Relaxed structures: TiAl3

The amount of Ir in TiAl3 was varied, by putting it in place of one Ti atom in cells of 36 and 16 atoms. In each cell the atoms and the lattice relaxed.

Ir substituting for Ti in TiAl3 (Pm-3m), 11.1% Ir, relaxed in r2SCAN (our DFT code):
{"group": "R-3", "cell": {"a": 9.669, "c": 20.54}, "sites": [["Al", "9e", 0, 0.5, 0], ["Al", "18f", 0.0001, 0.1632, 0.1085], ["Al", "18f", 0.0041, 0.8338, 0.5568], ["Al", "18f", 0.0042, 0.1704, 0.7788], ["Al", "18f", 0.0061, 0.5029, 0.6661], ["Ir", "3a", 0, 0, 0], ["Ti", "6c", 0, 0, 0.332], ["Ti", "18f", 0.0017, 0.6595, 0.1121]]}

Ir substituting for Ti in TiAl3 (Pm-3m), 11.1% Ir, relaxed in PBEsol (our DFT code):
{"group": "R-3", "cell": {"a": 9.653, "c": 20.503}, "sites": [["Al", "9e", 0, 0.5, 0], ["Al", "18f", 0.0001, 0.1633, 0.1086], ["Al", "18f", 0.0039, 0.834, 0.5567], ["Al", "18f", 0.0041, 0.1702, 0.7788], ["Al", "18f", 0.006, 0.5028, 0.6662], ["Ir", "3a", 0, 0, 0], ["Ti", "6c", 0, 0, 0.3321], ["Ti", "18f", 0.0017, 0.6596, 0.1121]]}

Ir substituting for Ti in TiAl3 (Pm-3m), 11.1% Ir, relaxed in r2SCAN+SOC (our DFT code):
{"group": "R-3", "cell": {"a": 9.67, "c": 20.536}, "sites": [["Al", "9e", 0, 0.5, 0], ["Al", "18f", 0.0001, 0.1632, 0.1085], ["Al", "18f", 0.0041, 0.8339, 0.5568], ["Al", "18f", 0.0042, 0.1703, 0.7788], ["Al", "18f", 0.0061, 0.5028, 0.6662], ["Ir", "3a", 0, 0, 0], ["Ti", "6c", 0, 0, 0.3321], ["Ti", "18f", 0.0016, 0.6595, 0.1122]]}

Ir substituting for Ti in TiAl3 (Pm-3m), 11.1% Ir, relaxed in HSE06 (our DFT code):
{"group": "R-3", "cell": {"a": 9.67, "c": 20.545}, "sites": [["Al", "9e", 0, 0.5, 0], ["Al", "18f", 0.0002, 0.1631, 0.1086], ["Al", "18f", 0.0044, 0.8339, 0.5569], ["Al", "18f", 0.0045, 0.1707, 0.779], ["Al", "18f", 0.0061, 0.5028, 0.6661], ["Ir", "3a", 0, 0, 0], ["Ti", "6c", 0, 0, 0.3319], ["Ti", "18f", 0.0021, 0.6596, 0.1119]]}

Ir substituting for Ti in TiAl3 (Pm-3m), 25% Ir, relaxed in r2SCAN (our DFT code):
{"group": "I4mm", "cell": {"a": 7.839, "c": 8.21}, "sites": [["Al", "8c", 0.2344, 0.2344, 0.0098], ["Al", "8d", 0, 0.2454, 0.2681], ["Al", "8d", 0, 0.2654, 0.7476], ["Ir", "2a", 0, 0, 0.8997], ["Ti", "2a", 0, 0, 0.5087], ["Ti", "4b", 0, 0.5, 0.0111]]}

Ir substituting for Ti in TiAl3 (Pm-3m), 25% Ir, relaxed in PBEsol (our DFT code):
{"group": "I4mm", "cell": {"a": 7.827, "c": 8.195}, "sites": [["Al", "8c", 0.2336, 0.2336, 0.0098], ["Al", "8d", 0, 0.2451, 0.2684], ["Al", "8d", 0, 0.2659, 0.7471], ["Ir", "2a", 0, 0, 0.9001], ["Ti", "2a", 0, 0, 0.509], ["Ti", "4b", 0, 0.5, 0.0115]]}

Ir substituting for Ti in TiAl3 (Pm-3m), 25% Ir, relaxed in WC (GPAW):
{"group": "I4mm", "cell": {"a": 7.839, "c": 8.213}, "sites": [["Al", "8c", 0.2334, 0.2334, 0.01], ["Al", "8d", 0, 0.2451, 0.2684], ["Al", "8d", 0, 0.266, 0.7469], ["Ir", "2a", 0, 0, 0.9002], ["Ti", "2a", 0, 0, 0.5086], ["Ti", "4b", 0, 0.5, 0.0115]]}

Ir substituting for Ti in TiAl3 (Pm-3m), 25% Ir, relaxed in r2SCAN+SOC (our DFT code):
{"group": "I4mm", "cell": {"a": 7.838, "c": 8.212}, "sites": [["Al", "8c", 0.2341, 0.2341, 0.0098], ["Al", "8d", 0, 0.2454, 0.2683], ["Al", "8d", 0, 0.2654, 0.7475], ["Ir", "2a", 0, 0, 0.8997], ["Ti", "2a", 0, 0, 0.5087], ["Ti", "4b", 0, 0.5, 0.0112]]}

Ir substituting for Ti in TiAl3 (Pm-3m), 25% Ir, relaxed in HSE06 (our DFT code):
{"group": "I4mm", "cell": {"a": 7.837, "c": 8.24}, "sites": [["Al", "8c", 0.2327, 0.2327, 0.0104], ["Al", "8d", 0, 0.2456, 0.2701], ["Al", "8d", 0, 0.2658, 0.7463], ["Ir", "2a", 0, 0, 0.8948], ["Ti", "2a", 0, 0, 0.5069], ["Ti", "4b", 0, 0.5, 0.0119]]}
